Relaxed structures from a DFT study of a Si dangling bond (backed by two Si and one O) near the interface of HfO2/SiO2 on Si(001)

They can include metastable forms and reference structures, such as a clean host or a free molecule. Learned potentials proposed many of the starting structures, and made any amorphous part.

A reaction's end (H7Hf33NO130Si122), relaxed in r2SCAN:
293
Lattice="10.8885 0 0 0 10.8885 0 1.0762 -0.3654 37.9438" pbc="T T T"
O 2.852 2.741 0.126
O 8.314 8.124 0.178
Si 9.46 9.277 0.244
Si 4.034 3.864 0.27
Si 1.591 1.743 0.403
Si 2.002 7.057 0.36
Si 4.099 9.398 0.398
Si 7.199 6.98 0.477
Si 7.511 1.807 0.551
Si 9.18 3.589 0.586
Si 0.24 8.157 1.524
Si 2.824 0.062 1.596
Si 5.673 2.79 1.635
Si 8.484 0.03 1.697
Si 3.029 5.473 1.704
Si 5.63 8.206 1.722
Si 0.099 2.777 1.836
Si 8.306 5.395 1.779
Si 4.268 1.389 2.958
Si 9.781 6.806 2.98
Si 1.525 9.542 2.981
Si 7.03 9.585 3.027
Si 6.923 4.115 3.141
Si 1.558 4.171 3.053
Si 4.34 6.817 3.111
Si 9.781 1.307 3.177
Si 5.625 0.038 4.366
Si 8.345 2.717 4.424
Si 2.924 2.751 4.359
Si 0.21 5.502 4.424
Si 2.907 8.201 4.369
Si 8.398 8.178 4.351
Si 0.253 -0.04 4.476
Si 5.641 5.479 4.517
Si 4.279 9.556 5.747
Si 1.601 1.386 5.771
Si 6.975 1.375 5.766
Si 4.245 4.094 5.785
Si 9.727 4.104 5.759
Si 7.052 6.849 5.788
Si 1.562 6.859 5.767
Si 9.728 9.512 5.778
Si 2.944 0.032 7.144
Si 8.354 0.009 7.099
Si 0.207 2.741 7.116
Si 5.63 2.743 7.123
Si 2.903 5.485 7.119
Si 8.385 5.463 7.147
Si 5.654 8.203 7.122
Si 11.085 8.173 7.148
Si 4.306 1.393 8.509
Si 9.708 1.375 8.461
Si 1.552 4.131 8.478
Si 6.99 4.097 8.484
Si 4.286 6.823 8.479
Si 9.733 6.823 8.523
Si 1.56 9.544 8.484
Si 7.018 9.559 8.491
Si 11.045 -0.007 9.817
Si 8.338 2.721 9.839
Si 2.948 2.801 9.822
Si 2.939 8.194 9.843
Si 5.683 0.037 9.856
Si 5.64 5.46 9.851
Si 11.086 5.459 9.871
Si 8.354 8.188 9.869
Si 1.553 1.398 11.056
Si 9.67 4.103 11.185
Si 1.571 6.838 11.205
Si 6.977 6.827 11.222
Si 4.342 9.548 11.188
Si 7.015 1.373 11.273
Si 4.307 4.121 11.263
Si 9.691 9.551 11.255
Si 2.955 0.103 12.387
Si 11.054 2.678 12.414
Si 5.669 2.742 12.648
Si 2.95 5.533 12.592
Si 8.325 5.47 12.58
Si 5.663 8.194 12.63
Si 11.092 8.188 12.569
Si 8.313 -0.025 12.686
Si 1.517 4.063 13.701
Si 1.645 9.633 13.729
Si 4.267 1.327 13.918
Si 9.771 1.351 13.899
Si 9.721 6.831 13.933
Si 6.995 4.126 14.038
Si 4.227 6.933 14.048
Si 6.984 9.498 14.153
Si 0.539 0.224 15.14
Si 2.62 2.543 15.052
Si 10.933 5.202 15.075
Si 8.727 2.977 15.188
Si 3.247 8.8 15.207
Si 5.073 10.418 15.236
Si 5.819 5.77 15.313
Si 8.214 7.854 15.455
O 1.559 1.419 15.59
O 9.835 4.102 15.671
O 7.029 6.776 15.746
H 0.84 5.819 16.159
O 3.062 3.348 16.392
O 8.225 2.173 16.521
O 11.16 10.308 16.548
H 5.342 -0.037 16.637
O 5.095 5.425 16.736
O 2.433 8.69 16.666
O 8.862 8.09 16.954
Si 1.231 9.413 17.519
O 6.53 3.58 17.838
Si 2.6 3.374 17.945
Si 7.9 2.731 18.007
O 10.046 5.931 17.989
O 1.064 3.929 18.061
Si 5.338 4.63 18.115
Si 9.756 7.513 18.19
O 11.146 8.331 18.215
H 2.866 7.129 18.255
O 2.683 1.878 18.537
O 9.251 3.492 18.507
O 3.879 4.13 18.639
Si 10.537 4.516 18.644
O 1.938 10.268 18.696
O 7.452 1.539 18.983
N 2.41 6.624 19.005
O 5.945 5.551 19.305
Si 2.069 0.771 19.52
H 3.113 6.153 19.553
H 1.948 7.296 19.604
O 8.979 7.732 19.631
O 0.576 1.306 19.901
O 6.674 10.091 19.985
O 10.747 4.756 20.221
Si 7.541 0.566 20.257
O 9.137 0.271 20.433
Si 6.401 5.183 20.817
O 2.936 0.59 20.869
Si 10.397 1.046 21.057
O 7.848 4.533 21.084
Si 9.201 7.992 21.221
Hf 6.013 8.809 21.31
O 5.308 4.147 21.462
O 6.394 6.662 21.511
O 10.389 8.941 21.563
O 7.09 1.223 21.654
O 3.292 5.748 21.714
Hf 9.738 4.474 21.823
O 10.04 2.425 21.91
O 4.17 8.232 21.914
O 9.329 6.587 22.083
O 1.575 7.692 22.143
O 7.868 8.581 22.056
O 2.866 3.143 22.184
Si 3.922 4.348 22.233
O 11.04 0.277 22.335
Si 3.036 7.184 22.396
O 5.405 10.283 22.576
Hf 3.155 1.033 22.786
Hf 0.701 9.232 23.116
O 11.305 4.821 23.15
Hf 7.59 6.637 23.337
O 2.589 9.955 23.287
Hf 6.589 0.855 23.538
O 4.911 1.96 23.581
O 1.595 1.81 23.734
O 6.479 5.01 23.831
O 3.859 4.579 23.888
Hf 10.441 1.537 23.96
O 8.418 1.982 24.015
O 8.87 4.868 23.955
O 3.356 7.204 24.065
O 5.891 7.616 24.053
Hf 4.453 9.197 24.128
Hf 1.848 3.826 24.182
Hf 10.437 6.035 24.737
O 11.473 7.828 24.651
O 10.642 10.596 24.732
O 8.736 7.454 24.791
O 6.228 10.151 24.892
Hf 7.516 3.609 25.019
Hf 5.054 5.927 25.004
O 3.724 0.339 25.054
O 11.005 3.072 25.26
O 6.586 1.676 25.547
O 1.385 5.481 25.474
Hf 4.547 2.206 25.715
O 2.718 3.006 25.909
O 5.601 4.014 25.948
Hf 2.163 7.319 26.015
O 3.723 8.777 26.032
O 6.706 6.276 26.335
O 3.765 6.027 26.517
O 8.606 9.772 26.523
O 9.796 5.998 26.612
Hf 6.825 -0.241 26.758
O 1.456 0.774 26.847
Hf 8.304 7.59 26.787
Hf 10.527 10.42 26.788
O 8.006 3.761 26.911
O 1.285 9.119 26.866
Hf 3.026 10.479 26.901
O 9.925 1.452 27.032
Hf 0.943 2.714 27.163
O 4.692 0.899 27.349
O 6.496 8.822 27.558
Hf 6.515 4.915 27.902
O 9.978 7.949 28.019
O 1.949 6.906 28.074
O 7.267 1.135 28.193
O 10.394 3.913 28.204
O 2.242 3.794 28.323
Hf 8.881 2.494 28.379
O 4.905 3.677 28.468
Hf 3.385 5.472 28.5
O 8.03 6.175 28.553
Hf 9.961 5.855 28.751
O 5.229 6.392 28.853
O 2.775 9.724 28.863
O 10.623 10.336 28.872
Hf 0.839 8.514 28.976
Hf 5.596 1.88 29.205
O 0.926 1.868 29.345
O 7.302 3.47 29.404
Hf 5.764 8.335 29.388
O 5.407 10.492 29.66
O 3.726 1.511 29.896
O 11.071 6.94 30.113
Hf 2.355 2.973 30.203
O 9.281 1.882 30.274
O 2.901 5.117 30.384
O 7.38 8.212 30.365
Hf 3.601 10.367 30.52
Hf 10.899 0.491 30.584
O 9.538 4.668 30.737
O 4.402 8.476 30.888
O 0.927 9.365 30.883
O 5.851 2.502 31.237
Hf 7.929 3.247 31.395
O 1.942 0.862 31.603
O 1.052 3.689 31.655
Si 7.709 8.406 31.935
Si 10.575 4.508 31.957
O 3.501 3.383 32.069
O 7.068 4.93 32.069
Hf 11.163 7.871 32.135
O 9.171 7.843 32.195
O 9.879 0.091 32.274
O 2.392 7.215 32.256
O 7.46 9.953 32.311
Si 4.829 2.6 32.51
Hf 2.513 5.187 32.461
O 7.808 1.708 32.625
O 11.233 5.818 32.621
O 6.498 7.591 32.75
O 3.204 9.84 32.697
Si 8.407 0.247 32.919
O 4.256 1.117 32.882
O 4.719 5.946 32.94
Si 2.741 0.478 32.992
Hf 4.052 7.956 32.955
O 9.752 3.598 33.059
Si 6.37 5.939 33.086
O 5.438 3.317 33.842
O 11.19 8.725 33.923
O 1.917 0.781 34.31
O 2.431 5.203 34.422
O 8.258 0.069 34.543
O 7.179 5.836 34.499
Si 9.973 3.444 34.721
O 3.409 7.622 34.812
O 11.499 2.888 35.059
O 8.777 2.517 35.249
O 9.249 7.471 35.231
O 3.478 2.543 35.32
O 9.631 4.919 35.274
Si 1.947 1.962 35.434
Si 5.106 2.8 35.369
Si 2.433 6.46 35.437
Si 10.746 8.144 35.353
O 6.189 1.571 35.517
Si 8.477 6.065 35.464
Si 7.803 1.246 35.552
O 11.814 6.988 35.724
O 5.433 3.811 36.608
O 10.796 9.232 36.591
O 1.852 1.276 36.9
O 2.86 5.893 36.901
O 7.854 6.001 36.963
O 8.15 0.787 37.052
H 5.823 9.604 37.13
H 10.743 3.647 37.201
O 4.093 7.897 37.866

A reaction's end (H7Hf33NO130Si122), relaxed in r2SCAN:
293
Lattice="10.8885 0 0 0 10.8885 0 1.0762 -0.3654 37.9438" pbc="T T T"
O 2.868 2.732 0.114
O 8.334 8.111 0.17
Si 9.473 9.271 0.248
Si 4.046 3.858 0.271
Si 1.605 1.737 0.402
Si 2.018 7.053 0.362
Si 4.117 9.388 0.398
Si 7.214 6.974 0.482
Si 7.524 1.802 0.553
Si 9.195 3.581 0.586
Si 0.257 8.153 1.526
Si 2.842 0.054 1.594
Si 5.689 2.785 1.637
Si 8.498 0.023 1.698
Si 3.044 5.467 1.703
Si 5.648 8.2 1.726
Si 0.116 2.77 1.837
Si 8.324 5.388 1.78
Si 4.287 1.38 2.96
Si 9.802 6.798 2.98
Si 1.547 9.534 2.982
Si 7.05 9.576 3.031
Si 6.944 4.106 3.144
Si 1.577 4.162 3.053
Si 4.359 6.807 3.111
Si 9.8 1.298 3.178
Si 5.647 0.031 4.37
Si 2.945 2.743 4.359
Si 8.368 2.709 4.428
Si 0.232 5.493 4.423
Si 2.931 8.193 4.369
Si 8.423 8.171 4.353
Si 5.663 5.472 4.519
Si 0.274 10.84 4.477
Si 1.625 1.375 5.771
Si 7 1.365 5.771
Si 4.268 4.085 5.787
Si 9.756 4.094 5.762
Si 1.586 6.849 5.766
Si 7.079 6.84 5.788
Si 4.305 9.544 5.75
Si 9.752 9.502 5.783
Si 2.97 0.021 7.144
Si 8.381 0 7.108
Si 0.233 2.725 7.12
Si 5.654 2.734 7.124
Si 2.929 5.479 7.12
Si 8.415 5.455 7.148
Si 0.224 8.16 7.149
Si 5.692 8.198 7.126
Si 4.334 1.382 8.511
Si 9.744 1.355 8.475
Si 1.582 4.115 8.473
Si 7.02 4.087 8.481
Si 4.32 6.818 8.474
Si 9.754 6.819 8.527
Si 1.582 9.539 8.48
Si 7.06 9.543 8.507
Si 11.052 -0.056 9.836
Si 8.361 2.705 9.839
Si 2.982 2.794 9.824
Si 5.671 5.451 9.844
Si 2.971 8.194 9.827
Si 5.717 0.029 9.859
Si 11.115 5.447 9.856
Si 8.423 8.207 9.899
Si 1.579 1.369 11.027
Si 9.695 4.092 11.177
Si 1.627 6.808 11.164
Si 7.009 6.831 11.199
Si 4.37 9.547 11.191
Si 7.059 1.346 11.291
Si 4.359 4.105 11.268
Si 9.829 9.447 11.347
Si 2.997 0.127 12.388
Si 11.058 2.621 12.383
Si 2.994 5.533 12.58
Si 8.325 5.457 12.564
Si 5.703 8.192 12.622
Si 8.379 -0.075 12.657
Si 5.713 2.734 12.656
Si 0.436 7.985 12.805
Si 1.54 4.022 13.608
H 1.413 7.012 13.776
Si 1.716 9.682 13.76
Si 9.784 1.319 13.911
Si 4.294 1.354 13.942
Si 9.645 6.827 13.959
Si 4.254 6.953 14.035
Si 7.024 4.135 14.052
Si 7.017 9.507 14.145
Si 10.889 5.129 14.921
Si 2.597 2.547 15.055
Si 0.564 0.218 15.164
Si 8.748 2.957 15.192
Si 3.331 8.857 15.223
Si 5.819 5.781 15.322
Si 5.143 10.458 15.257
H 1.629 6.669 15.494
Si 8.174 7.853 15.487
O 1.552 1.435 15.647
O 9.925 4.037 15.701
O 6.993 6.789 15.856
N 1.256 5.914 16.088
H 2.031 5.274 16.272
O 2.945 3.425 16.406
O 8.201 2.184 16.53
O 11.202 10.274 16.572
H 5.449 0.009 16.651
O 5.043 5.388 16.717
O 2.499 8.67 16.686
H 0.927 6.306 16.967
O 8.876 8.11 16.97
Si 1.282 9.376 17.525
O 6.452 3.544 17.863
Si 7.836 2.716 18.009
Si 2.561 3.353 17.982
O 10.051 5.922 17.974
O 1.047 3.98 18.138
Si 5.287 4.635 18.118
Si 9.758 7.517 18.195
O 11.231 8.205 18.16
O 2.66 1.853 18.532
O 9.184 3.494 18.525
O 3.808 4.173 18.65
Si 10.463 4.497 18.682
O 1.93 10.232 18.735
O 7.419 1.515 18.98
O 5.923 5.558 19.289
Si 2.052 0.748 19.536
O 9.007 7.744 19.634
O 11.45 1.297 19.9
O 6.655 10.077 19.987
O 10.684 4.786 20.24
Si 7.52 0.552 20.26
O 9.121 0.271 20.425
Si 6.365 5.195 20.809
O 2.929 0.596 20.877
Si 10.376 1.046 21.059
O 7.808 4.538 21.088
Si 9.186 8.001 21.234
Hf 5.98 8.813 21.321
O 5.263 4.164 21.442
O 6.367 6.674 21.5
O 10.356 8.966 21.583
O 7.074 1.211 21.656
O 3.234 5.768 21.663
O 10.015 2.43 21.898
Hf 9.686 4.47 21.855
O 4.126 8.242 21.871
O 9.305 6.592 22.086
O 7.844 8.583 22.054
O 2.833 3.152 22.172
Si 3.869 4.376 22.199
O 1.531 7.705 22.154
O 11.023 0.29 22.34
Si 2.996 7.197 22.37
O 5.371 10.292 22.581
Hf 3.137 1.046 22.797
Hf 0.677 9.244 23.129
O 11.274 4.822 23.152
Hf 7.564 6.652 23.336
O 2.567 9.966 23.287
Hf 6.564 0.859 23.544
O 4.89 1.972 23.587
O 1.574 1.82 23.736
O 6.454 5.023 23.817
O 3.821 4.614 23.854
Hf 10.42 1.546 23.968
O 8.395 1.996 24.008
O 8.843 4.876 23.951
O 3.332 7.222 24.044
O 5.863 7.632 24.032
Hf 4.42 9.209 24.132
Hf 1.828 3.836 24.18
Hf 10.414 6.044 24.738
O 11.446 7.838 24.663
O 10.62 10.607 24.736
O 8.713 7.463 24.788
O 6.206 10.157 24.895
Hf 7.484 3.618 25.015
Hf 5.025 5.936 24.985
O 3.702 0.345 25.052
O 10.985 3.08 25.262
O 6.567 1.682 25.549
O 1.365 5.49 25.469
Hf 4.528 2.208 25.727
O 2.703 3.018 25.901
O 5.571 4.022 25.925
Hf 2.142 7.325 26.013
O 3.702 8.782 26.032
O 6.685 6.28 26.319
O 3.745 6.033 26.506
O 8.586 9.779 26.523
O 9.775 6.003 26.61
Hf 6.801 -0.238 26.763
O 1.441 0.781 26.845
Hf 8.283 7.596 26.787
Hf 10.505 10.425 26.795
O 7.982 3.767 26.903
O 1.267 9.126 26.868
Hf 3.004 10.481 26.908
O 9.909 1.459 27.032
Hf 0.926 2.72 27.165
O 4.678 0.892 27.349
O 6.481 8.82 27.556
Hf 6.497 4.924 27.893
O 9.959 7.955 28.018
O 1.935 6.913 28.07
O 7.253 1.141 28.191
O 10.375 3.922 28.2
O 2.229 3.799 28.318
Hf 8.863 2.502 28.378
O 4.894 3.672 28.447
Hf 3.366 5.479 28.494
O 8.008 6.183 28.547
Hf 9.94 5.861 28.754
O 5.212 6.394 28.845
O 2.757 9.731 28.866
O 10.607 10.341 28.873
Hf 0.821 8.519 28.979
Hf 5.587 1.887 29.207
O 0.914 1.874 29.341
O 7.289 3.481 29.401
Hf 5.753 8.334 29.39
O 5.399 10.493 29.656
O 3.716 1.514 29.891
O 11.058 6.942 30.108
Hf 2.345 2.977 30.202
O 9.269 1.89 30.269
O 2.896 5.117 30.378
O 7.369 8.21 30.366
Hf 3.595 10.371 30.521
Hf 10.889 0.497 30.586
O 9.527 4.676 30.734
O 4.39 8.478 30.883
O 0.908 9.368 30.883
O 5.839 2.511 31.233
Hf 7.918 3.254 31.396
O 1.932 0.866 31.599
O 1.042 3.695 31.649
Si 7.7 8.409 31.936
Si 10.565 4.512 31.954
O 3.491 3.385 32.067
O 7.06 4.937 32.069
Hf 11.155 7.875 32.142
O 9.162 7.847 32.194
O 9.869 0.1 32.271
O 2.385 7.217 32.253
O 7.452 9.957 32.306
Si 4.82 2.603 32.51
Hf 2.504 5.19 32.462
O 7.795 1.711 32.618
O 11.225 5.821 32.618
O 3.193 9.842 32.69
O 6.489 7.596 32.753
Si 8.395 0.252 32.918
O 4.248 1.116 32.869
O 4.713 5.949 32.94
Si 2.732 0.48 32.989
Hf 4.044 7.958 32.959
O 9.743 3.599 33.054
Si 6.363 5.943 33.091
O 5.434 3.316 33.84
O 11.185 8.728 33.925
O 1.912 0.783 34.308
O 2.426 5.206 34.419
O 8.251 0.071 34.539
O 7.176 5.84 34.501
Si 9.97 3.444 34.72
O 3.4 7.624 34.809
O 11.497 2.887 35.052
O 8.772 2.517 35.242
O 9.246 7.473 35.228
O 3.477 2.545 35.311
O 9.628 4.92 35.267
Si 1.946 1.963 35.435
Si 5.105 2.8 35.371
Si 2.429 6.459 35.441
Si 10.742 8.146 35.358
O 6.187 1.569 35.514
Si 8.475 6.066 35.467
Si 7.801 1.246 35.555
O 11.808 6.984 35.719
O 5.438 3.812 36.605
O 10.802 9.232 36.592
O 1.859 1.275 36.898
O 2.862 5.893 36.9
O 7.86 5.998 36.966
O 8.156 0.787 37.051
H 5.841 9.594 37.129
H 10.752 3.637 37.197
O 4.113 7.886 37.86

A reaction's end (H7Hf33NO130Si122), relaxed in r2SCAN:
293
Lattice="10.8885 0 0 0 10.8885 0 1.0762 -0.3654 37.9438" pbc="T T T"
O 2.849 2.737 0.12
O 8.311 8.12 0.173
Si 9.457 9.273 0.244
Si 4.03 3.861 0.269
Si 1.588 1.74 0.399
Si 1.998 7.051 0.358
Si 4.096 9.392 0.393
Si 7.508 1.803 0.548
Si 7.196 6.977 0.474
Si 9.177 3.583 0.581
Si 0.236 8.151 1.521
Si 2.82 0.056 1.59
Si 5.669 2.784 1.63
Si 8.479 0.024 1.693
Si 3.024 5.468 1.701
Si 5.626 8.2 1.718
Si 0.095 2.77 1.832
Si 8.302 5.389 1.773
Si 4.263 1.382 2.952
Si 1.554 4.163 3.049
Si 9.776 6.799 2.974
Si 1.522 9.536 2.976
Si 7.026 9.578 3.023
Si 6.92 4.108 3.135
Si 4.337 6.81 3.107
Si 9.777 1.3 3.172
Si 8.394 8.169 4.345
Si 5.619 0.031 4.359
Si 2.92 2.741 4.353
Si 8.339 2.709 4.417
Si 0.204 5.494 4.417
Si 2.904 8.194 4.363
Si 5.637 5.47 4.511
Si 0.247 10.84 4.471
Si 4.274 9.549 5.74
Si 1.597 1.376 5.766
Si 6.969 1.367 5.758
Si 4.241 4.084 5.779
Si 9.721 4.095 5.751
Si 1.557 6.85 5.758
Si 7.048 6.84 5.782
Si 9.723 9.501 5.773
Si 2.94 0.022 7.139
Si 8.345 -0.002 7.09
Si 5.624 2.731 7.117
Si 11.089 2.732 7.107
Si 2.896 5.474 7.109
Si 8.382 5.452 7.141
Si 5.648 8.194 7.112
Si 11.084 8.163 7.14
Si 9.702 1.362 8.449
Si 4.3 1.384 8.506
Si 1.547 4.118 8.468
Si 6.984 4.086 8.476
Si 4.276 6.814 8.465
Si 9.735 6.81 8.513
Si 1.559 9.531 8.479
Si 7.009 9.548 8.483
Si 11.041 -0.018 9.803
Si 8.332 2.705 9.826
Si 2.936 2.789 9.818
Si 5.625 5.45 9.833
Si 2.938 8.182 9.84
Si 5.669 0.019 9.852
Si 11.09 5.449 9.864
Si 8.353 8.176 9.85
Si 1.547 1.377 11.054
Si 9.675 4.084 11.164
Si 1.575 6.824 11.207
Si 6.966 6.819 11.19
Si 4.334 9.529 11.197
Si 9.693 9.536 11.237
Si 7.006 1.356 11.259
Si 4.287 4.123 11.253
Si 2.931 0.074 12.399
Si 11.051 2.662 12.411
Si 8.313 5.454 12.526
Si 5.642 2.728 12.612
Si 2.956 5.538 12.617
Si 5.668 8.167 12.624
Si 11.093 8.179 12.559
Si 8.313 -0.047 12.662
Si 1.512 4.049 13.702
Si 1.631 9.604 13.768
Si 4.258 1.317 13.902
Si 9.759 1.325 13.885
Si 9.692 6.814 13.879
Si 6.983 4.111 13.97
Si 4.238 6.945 14.082
Si 6.997 9.483 14.135
Si 2.604 2.514 15.049
Si 10.851 5.158 15.014
Si 8.667 2.94 15.141
Si 0.505 0.207 15.164
Si 3.271 8.82 15.244
Si 5.098 10.422 15.207
Si 5.856 5.738 15.287
Si 8.229 7.835 15.44
O 1.536 1.403 15.597
O 9.764 4.067 15.629
O 7.046 6.758 15.747
H 0.648 5.784 16.138
O 3.057 3.31 16.402
O 8.148 2.162 16.482
H 5.383 -0.016 16.601
H 2.847 5.486 16.59
O 11.09 10.339 16.599
O 5.223 5.262 16.711
O 2.548 9.058 16.73
N 2.757 6.462 16.828
O 8.906 8.051 16.936
H 1.885 6.604 17.319
H 3.506 6.691 17.466
Si 1.218 9.483 17.553
Si 7.911 2.643 18.006
Si 2.611 3.33 17.96
O 6.514 3.452 18.009
O 10.055 5.884 18.023
O 1.099 3.954 18.088
Si 5.365 4.561 18.147
O 11.262 8.204 18.1
Si 9.808 7.482 18.167
O 2.676 1.836 18.544
O 9.271 3.415 18.477
O 3.87 4.125 18.642
Si 10.526 4.454 18.657
O 1.748 10.283 18.849
O 7.553 1.393 18.935
O 5.952 5.547 19.294
Si 2.025 0.802 19.587
O 9.069 7.764 19.616
O 0.576 1.442 19.975
O 6.71 10.038 20.002
O 10.742 4.693 20.23
Si 7.581 0.509 20.27
O 9.177 0.247 20.497
Si 6.399 5.179 20.813
O 2.931 0.613 20.903
Si 10.405 1.074 21.112
O 7.845 4.527 21.088
Si 9.227 7.999 21.218
Hf 6.015 8.792 21.337
O 5.293 4.154 21.452
O 6.396 6.657 21.504
O 7.095 1.206 21.639
O 10.384 8.966 21.608
O 3.267 5.765 21.671
Hf 9.733 4.476 21.846
O 4.151 8.238 21.872
O 10.015 2.43 21.979
O 9.342 6.583 22.064
O 7.883 8.562 22.054
O 2.851 3.158 22.191
Si 3.898 4.373 22.208
O 1.557 7.699 22.167
O 11.084 0.302 22.366
Si 3.024 7.194 22.376
O 5.408 10.283 22.583
Hf 3.146 1.051 22.819
Hf 0.706 9.245 23.142
O 11.309 4.837 23.158
Hf 7.605 6.645 23.329
O 2.602 9.96 23.302
Hf 6.585 0.863 23.535
O 4.912 1.972 23.587
O 1.597 1.832 23.772
O 6.484 5.023 23.822
O 3.852 4.614 23.864
Hf 10.442 1.551 24.002
O 8.41 1.98 24.031
O 8.873 4.875 23.955
O 5.898 7.633 24.022
O 3.365 7.221 24.051
Hf 4.45 9.208 24.133
Hf 1.856 3.847 24.191
Hf 10.443 6.041 24.748
O 11.475 7.836 24.674
O 10.643 10.598 24.747
O 8.744 7.46 24.789
O 6.228 10.163 24.895
Hf 7.51 3.617 25.017
Hf 5.056 5.943 24.985
O 3.722 0.357 25.062
O 11.001 3.102 25.276
O 1.393 5.494 25.485
O 6.58 1.684 25.555
Hf 4.551 2.216 25.732
O 2.725 3.027 25.916
O 5.599 4.029 25.932
Hf 2.172 7.331 26.019
O 3.729 8.79 26.036
O 6.708 6.29 26.325
O 3.776 6.038 26.511
O 8.606 9.777 26.525
O 9.795 6.004 26.618
Hf 6.824 -0.232 26.76
O 1.457 0.786 26.849
Hf 8.306 7.598 26.786
Hf 10.525 10.422 26.8
O 8.004 3.77 26.908
O 1.292 9.131 26.875
Hf 3.024 10.489 26.909
O 9.924 1.459 27.024
Hf 0.946 2.726 27.169
O 4.695 0.902 27.358
O 6.496 8.829 27.558
Hf 6.516 4.928 27.892
O 9.983 7.96 28.018
O 1.962 6.919 28.077
O 7.271 1.142 28.195
O 10.393 3.922 28.208
O 2.243 3.805 28.327
Hf 8.881 2.502 28.377
O 4.91 3.678 28.447
Hf 3.389 5.481 28.496
O 8.027 6.187 28.549
Hf 9.958 5.863 28.755
O 5.233 6.397 28.851
O 2.776 9.737 28.871
O 10.624 10.345 28.879
Hf 0.843 8.522 28.981
Hf 5.601 1.889 29.205
O 0.927 1.877 29.344
O 7.303 3.48 29.401
Hf 5.766 8.34 29.388
O 5.415 10.5 29.664
O 3.73 1.521 29.896
O 11.075 6.945 30.112
Hf 2.357 2.98 30.204
O 9.282 1.893 30.272
O 2.915 5.121 30.382
O 7.382 8.213 30.364
Hf 3.612 10.377 30.523
Hf 10.902 0.501 30.588
O 9.536 4.68 30.736
O 4.405 8.483 30.887
O 0.921 9.372 30.887
O 5.849 2.516 31.235
Hf 7.928 3.256 31.392
O 1.944 0.87 31.601
O 1.051 3.701 31.65
Si 7.709 8.412 31.934
Si 10.573 4.517 31.956
O 3.497 3.387 32.073
O 7.067 4.939 32.065
Hf 11.162 7.878 32.139
O 9.17 7.85 32.196
O 9.878 0.102 32.274
O 2.392 7.223 32.254
O 7.46 9.96 32.304
Si 4.829 2.607 32.509
Hf 2.512 5.195 32.458
O 7.804 1.715 32.62
O 11.232 5.826 32.622
O 3.205 9.846 32.696
O 6.497 7.599 32.75
Si 8.403 0.255 32.915
O 4.258 1.121 32.876
O 4.719 5.952 32.938
Si 2.743 0.484 32.99
Hf 4.052 7.962 32.956
O 9.75 3.603 33.055
Si 6.369 5.946 33.084
O 5.438 3.323 33.842
O 11.189 8.732 33.925
O 1.916 0.785 34.307
O 2.431 5.206 34.417
O 8.252 0.073 34.537
O 7.178 5.84 34.496
Si 9.971 3.446 34.718
O 3.408 7.624 34.811
O 11.497 2.891 35.054
O 8.775 2.519 35.244
O 9.248 7.474 35.228
O 3.476 2.547 35.316
O 9.629 4.922 35.27
Si 1.945 1.966 35.431
Si 5.104 2.804 35.368
Si 2.432 6.461 35.435
Si 10.744 8.147 35.353
Si 7.8 1.249 35.549
O 6.187 1.575 35.514
Si 8.476 6.067 35.461
O 11.813 6.989 35.72
O 5.43 3.814 36.608
O 10.795 9.232 36.591
O 1.849 1.277 36.894
O 2.856 5.889 36.898
O 8.149 0.785 37.046
O 7.851 6 36.959
H 5.82 9.597 37.125
H 10.739 3.639 37.196
O 4.089 7.89 37.862
